Relaxed crystal structures

Ir4Pd2P3 (I4/mmm), relaxed in r2SCAN:
{"group": "I4/mmm", "cell": {"a": 3.955, "c": 16.777}, "sites": [["Ir", "8g", 0, 0.5, 0.0832], ["Pd", "4d", 0, 0.5, 0.25], ["P", "2a", 0, 0, 0], ["P", "4e", 0, 0, 0.3418]]}

Ir3PdP (I4/mmm), relaxed in r2SCAN:
{"group": "I4/mmm", "cell": {"a": 3.907, "c": 19.107}, "sites": [["Ir", "2a", 0, 0, 0], ["Ir", "2b", 0, 0, 0.5], ["Ir", "8g", 0, 0.5, 0.1006], ["Pd", "4d", 0, 0.5, 0.25], ["P", "4e", 0, 0, 0.3295]]}

Os4Pd2P3 (I4/mmm), relaxed in r2SCAN:
{"group": "I4/mmm", "cell": {"a": 3.968, "c": 16.755}, "sites": [["Os", "8g", 0, 0.5, 0.0817], ["Pd", "4d", 0, 0.5, 0.25], ["P", "2a", 0, 0, 0], ["P", "4e", 0, 0, 0.346]]}

Ir5Pd2P3 (Cmcm), relaxed in r2SCAN:
{"group": "Cmcm", "cell": {"a": 3.92, "b": 37.53, "c": 3.93}, "sites": [["Pd", "4c", 0, 0.0278, 0.25], ["Pd", "4c", 0, 0.4712, 0.25], ["Ir", "4c", 0, 0.1022, 0.25], ["Ir", "4c", 0, 0.3975, 0.25], ["Ir", "4c", 0, 0.1762, 0.25], ["Ir", "4c", 0, 0.3237, 0.25], ["Ir", "4c", 0, 0.25, 0.25], ["P", "4c", 0, 0.9329, 0.25], ["P", "4c", 0, 0.6396, 0.25], ["P", "4c", 0, 0.7869, 0.25]]}

HfPdP (Pnma), relaxed in r2SCAN:
{"group": "Pnma", "cell": {"a": 6.533, "b": 3.769, "c": 7.587}, "sites": [["Hf", "4c", 0.035, 0.25, 0.6772], ["Pd", "4c", 0.1527, 0.25, 0.0574], ["P", "4c", 0.256, 0.25, 0.3684]]}

Ir3PdP (P4/nmm), relaxed in r2SCAN:
{"group": "P4/nmm", "origin": 2, "cell": {"a": 3.902, "c": 18.977}, "sites": [["Ir", "2a", 0.75, 0.25, 0], ["Ir", "4f", 0.75, 0.25, 0.1463], ["Ir", "2c", 0.25, 0.25, 0.4034], ["Ir", "2c", 0.25, 0.25, 0.5973], ["Ir", "2b", 0.75, 0.25, 0.5], ["Pd", "4f", 0.75, 0.25, 0.2939], ["P", "2c", 0.25, 0.25, 0.0727], ["P", "2c", 0.25, 0.25, 0.7845]]}

Ir10Pd4P5 (P4/mmm), no spin, relaxed in r2SCAN:
{"group": "P4/mmm", "cell": {"a": 3.913, "c": 17.961}, "sites": [["P", "1a", 0, 0, 0], ["Ir", "4i", 0, 0.5, 0.0769], ["P", "2h", 0.5, 0.5, 0.1534], ["Ir", "4i", 0, 0.5, 0.2315], ["P", "2g", 0, 0, 0.3037], ["Pd", "4i", 0, 0.5, 0.3879], ["Ir", "1b", 0, 0, 0.5], ["Ir", "1d", 0.5, 0.5, 0.5]]}

Pd3P (Pnma), relaxed in r2SCAN:
{"group": "Pnma", "cell": {"a": 5.993, "b": 7.478, "c": 5.233}, "sites": [["Pd", "4c", 0.0266, 0.25, 0.8691], ["Pd", "8d", 0.1733, 0.0634, 0.3353], ["P", "4c", 0.8813, 0.25, 0.4592]]}
